Relaxed structures: R3m CsGeI3(11-20) on C2/m BaBiO3(111)

1 cell of CsGeI3(11-20) on 1 of BaBiO3(111), with [1-10-1] along [1-10]; the film is strained by +4.0% and +1.5% in the plane and −1.2% along its normal. The learned potential PET-MAD placed the film on the substrate, for up to three pairs of terminations. DFT then relaxed up to 6 Å on each side of the interface, with the rest of the substrate held and the rest of the film rigid, and the same atoms of each slab alone.

The interface (16 Ba, 16 Bi, 6 Cs, 6 Ge, 18 I and 48 O atoms), relaxed in r2SCAN+rVV10:
110
Lattice="6.1297 0 0 0.0374 8.7178 0 0 0 64" pbc="T T F"
O 5.198 4.206 7.715
O 1.384 8.537 7.66
Bi 3.339 4.167 8.548
Ba 0.077 1.999 8.619
O 3.271 1.897 8.749
Ba 0.174 6.297 8.707
O 3.076 6.429 8.911
Bi 3.009 8.537 8.855
O 4.96 8.492 9.645
O 1.153 3.945 10.115
O 4.202 4.19 10.537
O 1.972 8.65 10.635
O 0.086 6.284 11.543
Bi 6.025 4.185 11.732
Ba 2.96 2.105 11.77
Ba 2.962 6.267 11.762
Bi 6.055 8.528 11.757
O 5.798 2.1 11.976
O 1.617 4.171 12.979
O 4.225 8.228 13.121
O 4.783 4.508 13.446
O 1.262 8.565 13.587
O 3.197 1.941 14.564
Ba 6.014 1.996 14.796
Bi 2.973 4.204 14.822
Ba 6.062 6.412 14.848
Bi 2.992 8.563 14.822
O 2.749 6.466 15.079
O 4.723 8.56 16.057
O 1.164 3.9 16.198
O 1.721 0.18 16.523
O 4.33 4.237 16.664
O 0.173 6.331 17.642
Ba 3.001 2.084 17.925
Bi 6.06 4.235 17.899
Ba 2.99 6.386 17.873
Bi 6.079 8.594 17.899
O 5.818 2.139 18.157
O 1.661 4.233 19.134
O 4.269 8.29 19.275
O 4.827 4.57 19.6
O 1.306 8.627 19.742
O 3.241 2.003 20.719
Ba 6.058 2.058 20.95
Bi 3.017 4.266 20.976
Ba 6.106 6.474 21.003
Bi 3.036 8.625 20.976
O 2.793 6.528 21.234
O 4.767 8.622 22.211
O 1.208 3.962 22.353
O 1.765 0.242 22.678
O 4.374 4.299 22.819
O 0.217 6.393 23.796
Ba 3.034 6.447 24.028
Ba 3.045 2.146 24.08
Bi 6.104 4.297 24.054
Bi 6.123 8.656 24.054
O 5.862 2.201 24.311
O 1.705 4.295 25.289
O 4.314 8.351 25.43
O 4.871 4.632 25.755
O 1.35 8.689 25.896
O 3.217 2.044 27.045
Ba 0.044 2.188 27.119
Ba 0.062 6.5 27.126
Bi 3.089 8.666 27.121
Bi 3.097 4.358 27.19
O 2.895 6.591 27.375
O 4.956 8.648 28.228
O 1.279 4.23 28.563
O 1.792 0.175 28.906
O 4.36 4.43 28.991
O 5.979 2.094 29.864
O 0.266 6.642 29.88
Bi 6.074 8.715 30.061
Ba 3.174 2.179 30.172
Ba 3.019 6.539 30.198
Bi 0.037 4.347 30.267
O 4.364 8.605 31.121
O 2.084 4.359 31.622
I 1.499 0.259 32.573
Ge 1.959 3.791 33.317
I 4.884 3.466 33.536
Cs 4.683 7.992 34.328
I 1.729 5.879 35.437
I 1.832 1.516 36.156
Cs 4.823 3.578 38.035
I 4.742 7.935 38.035
Ge 1.984 8.206 38.032
I 1.726 1.317 40.078
I 1.746 5.677 40.108
I 4.724 3.576 42.155
Ge 1.965 3.847 42.152
Cs 4.842 7.936 42.155
I 1.728 1.318 44.229
I 1.745 5.676 44.198
Cs 4.823 3.578 46.275
I 4.742 7.935 46.275
Ge 1.984 8.206 46.273
I 1.726 1.317 48.319
I 1.746 5.677 48.349
I 4.724 3.576 50.396
Ge 1.965 3.847 50.393
Cs 4.842 7.936 50.395
I 1.749 1.168 52.346
I 1.801 5.604 52.543
Cs 4.942 3.452 54.225
I 4.72 8.062 54.619
Ge 2 8.547 54.73
I 1.936 2.048 56.302

The strained slab of R3m CsGeI3(11-20) alone (6 Cs, 6 Ge and 18 I atoms), relaxed in r2SCAN+rVV10:
30
Lattice="6.1297 0 0 0.0374 8.7178 0 0 0 38.4" pbc="T T F"
I 1.968 6.431 7.137
Ge 2.005 4.237 8.716
I 4.733 3.805 8.849
Cs 4.982 7.843 9.185
I 1.804 1.297 10.879
I 1.768 5.576 11.084
Cs 4.839 3.643 13.017
I 4.758 8.001 13.017
Ge 2 8.272 13.014
I 1.742 1.383 15.06
I 1.762 5.742 15.09
I 4.74 3.642 17.137
Ge 1.981 3.913 17.134
Cs 4.858 8.002 17.137
I 1.743 1.383 19.211
I 1.761 5.742 19.18
Cs 4.839 3.643 21.257
I 4.758 8.001 21.257
Ge 2 8.272 21.255
I 1.742 1.383 23.3
I 1.762 5.742 23.331
I 4.74 3.642 25.378
Ge 1.981 3.913 25.375
Cs 4.858 8.002 25.377
I 1.764 1.234 27.328
I 1.816 5.67 27.525
Cs 4.957 3.517 29.207
I 4.735 8.127 29.601
Ge 2.016 8.613 29.712
I 1.952 2.114 31.284

The interface (16 Ba, 16 Bi, 6 Cs, 6 Ge, 18 I and 48 O atoms), relaxed in r2SCAN+rVV10:
110
Lattice="6.1297 0 0 0.0374 8.7178 0 0 0 64" pbc="T T F"
O 1.427 4.092 7.501
O 4.74 4.223 7.696
Ba 6.054 2.254 8.618
Bi 3.014 4.151 8.718
Ba 0.032 6.036 8.729
Bi 3.045 8.529 8.781
O 3.19 2.045 9.026
O 2.83 6.242 9.105
O 4.965 8.451 9.568
O 1.217 3.911 10.222
O 4.282 4.214 10.593
O 1.943 8.624 10.56
O 0.09 6.272 11.591
Bi 6.07 8.513 11.74
Ba 2.95 2.059 11.803
Bi 6.023 4.182 11.832
Ba 2.949 6.283 11.806
O 5.821 2.095 12.007
O 1.617 4.171 13.037
O 4.225 8.228 13.179
O 4.783 4.508 13.504
O 1.262 8.565 13.645
O 3.197 1.941 14.622
Ba 6.014 1.996 14.854
Bi 2.973 4.204 14.88
Ba 6.062 6.412 14.906
Bi 2.992 8.563 14.88
O 2.749 6.466 15.137
O 4.723 8.56 16.115
O 1.164 3.9 16.256
O 1.721 0.18 16.581
O 4.33 4.237 16.722
O 0.173 6.331 17.7
Ba 2.99 6.386 17.931
Ba 3.001 2.084 17.983
Bi 6.06 4.235 17.957
Bi 6.079 8.594 17.957
O 5.818 2.139 18.215
O 1.661 4.233 19.192
O 4.269 8.29 19.333
O 4.827 4.57 19.658
O 1.306 8.627 19.8
O 3.241 2.003 20.777
Ba 6.058 2.058 21.008
Bi 3.017 4.266 21.035
Bi 3.036 8.625 21.035
Ba 6.106 6.474 21.061
O 2.793 6.528 21.292
O 4.767 8.622 22.269
O 1.208 3.962 22.411
O 1.765 0.242 22.736
O 4.374 4.299 22.877
O 0.217 6.393 23.854
Ba 3.045 2.146 24.138
Bi 6.104 4.297 24.112
Ba 3.034 6.447 24.086
Bi 6.123 8.656 24.112
O 5.862 2.201 24.369
O 1.705 4.295 25.347
O 4.314 8.351 25.488
O 4.871 4.632 25.813
O 1.35 8.689 25.954
O 3.219 2.031 27.081
Ba 0.018 2.124 27.212
Bi 3.075 4.348 27.235
Ba 0.036 6.529 27.227
Bi 3.079 8.655 27.156
O 2.871 6.572 27.369
O 4.821 8.615 28.396
O 1.236 4.208 28.627
O 1.691 0.144 28.854
O 4.366 4.423 29.083
O 5.955 2.067 29.946
O 0.229 6.613 29.97
Ba 3.152 1.984 30.171
Ba 3.041 6.733 30.177
Bi 6.096 4.317 30.289
Bi 6.119 8.698 30.268
O 4.382 8.611 31.264
O 1.495 0.137 31.741
I 2.594 4.399 32.589
Ge 1.844 0.911 33.367
I 5.48 1.714 34.082
Cs 5.52 5.692 34.547
I 2.342 7.799 35.56
I 2.415 3.521 36.41
Cs 5.511 1.453 38.266
Ge 2.258 5.542 38.264
I 5.629 5.813 38.267
I 2.478 3.713 40.31
I 2.495 8.072 40.34
Ge 2.239 1.183 42.384
I 5.61 1.454 42.387
Cs 5.53 5.812 42.387
I 2.497 8.072 44.43
I 2.477 3.713 44.46
Cs 5.511 1.453 46.507
Ge 2.258 5.542 46.504
I 5.629 5.813 46.507
I 2.478 3.713 48.55
I 2.495 8.072 48.581
Ge 2.239 1.183 50.624
I 5.61 1.454 50.627
Cs 5.53 5.812 50.627
I 2.456 3.863 52.577
I 2.441 8.144 52.774
Cs 5.392 1.579 54.456
I 5.652 5.687 54.85
Ge 2.242 5.201 54.962
I 2.268 2.982 56.533
